Relaxed surfaces of Ga2Ge2O7 (C2/c)

Miller indices refer to the conventional cell with roughly a = 7.3 Å, b = 7.9 Å, c = 9.9 Å, beta = 110.5°. A slab's termination, or an adsorbate's site, needn't be the most stable one. Unless it was free, the lattice is the bulk crystal's, which may come from another functional.

A (110) slab (8 Ga, 8 Ge and 28 O atoms), relaxed in r2SCAN with the first 14 atoms held:
44
Lattice="5.3859 0 0 -2.4234 9.5535 0 0 0 24.4239" pbc="T T F"
O 0.302 2.256 10.608
O 1.487 5.011 10.835
Ga -0.185 5.703 10.931
O 2.213 8.187 11.289
O 1.822 0.012 11.595
O -0.944 4.291 12.113
Ge -1.681 8.367 12.171
Ge -0.197 2.691 12.253
O -0.934 6.767 12.311
O 4.109 1.493 12.829
O 1.295 2.871 13.135
Ga 3.692 5.355 13.493
O 2.021 6.047 13.589
O -2.18 8.802 13.816
O -0.583 5.78 7.047
O 4.551 2.758 7.685
Ge -0.197 4.324 7.889
O 1.531 4.217 8.155
Ga -1.166 6.878 8.393
O 2.484 7.226 8.459
O 0.245 0.181 9.089
O 3.16 0.182 9.086
Ga 4.434 1.646 9.16
O 4.072 4.938 9.444
Ge 1.77 8.364 9.582
Ge 2.393 4.147 9.679
O 0.089 7.225 9.7
O 2.869 2.488 9.98
Ga 1.665 0.918 10.067
Ga 4.266 0.587 14.357
O 0.638 8.57 14.444
O 3.419 3.833 14.724
Ge 1.115 6.911 14.745
Ge 1.737 2.694 14.842
O -0.564 6.12 14.98
O 0.301 1.323 15.334
O 2.771 1.322 15.338
Ga -0.927 9.412 15.264
O 1.024 3.832 15.965
Ga -0.712 4.18 16.031
O 1.976 6.841 16.269
Ge -1.681 6.734 16.535
O -1.044 8.3 16.739
O -1.295 5.278 17.377
